Relaxed crystal structures

PdCl3 (C2/m), relaxed in r2SCAN+rVV10:
{"group": "C2/m", "cell": {"a": 6.053, "b": 10.041, "c": 6.056, "beta": 110.34}, "sites": [["Pd", "2a", 0, 0, 0], ["Pd", "2d", 0, 0.5, 0.5], ["Cl", "4i", 0.2408, 0, 0.7583], ["Cl", "8j", 0.2458, 0.3412, 0.7468]]}

PdCl2 (R-3), relaxed in r2SCAN+rVV10:
{"group": "R-3", "cell": {"a": 10.389, "c": 7.427}, "sites": [["Pd", "9e", 0.5, 0, 0], ["Cl", "18f", 0.3801, 0.1345, 0.9633]]}

PdCl2 (Immm), relaxed in r2SCAN+rVV10:
{"group": "Immm", "cell": {"a": 3.59, "b": 3.373, "c": 11.377}, "sites": [["Pd", "2a", 0, 0, 0], ["Cl", "4j", 0, 0.5, 0.1389]]}

PdCl3 (C2), relaxed in r2SCAN+rVV10:
{"group": "C2", "cell": {"a": 6.521, "b": 10.152, "c": 6.141, "beta": 114.98}, "sites": [["Pd", "2a", 0, 0.1703, 0], ["Pd", "2a", 0, 0.8321, 0], ["Cl", "4c", 0.2232, -0.0012, 0.2497], ["Cl", "4c", 0.2394, 0.172, 0.7955], ["Cl", "4c", 0.2154, 0.3259, 0.2695]]}

PdCl2 (C2/m), no spin, relaxed in r2SCAN+rVV10:
{"group": "C2/m", "cell": {"a": 6.757, "b": 3.368, "c": 6.471, "beta": 111.07}, "sites": [["Pd", "2a", 0, 0, 0], ["Cl", "4i", 0.583, 0, 0.263]]}
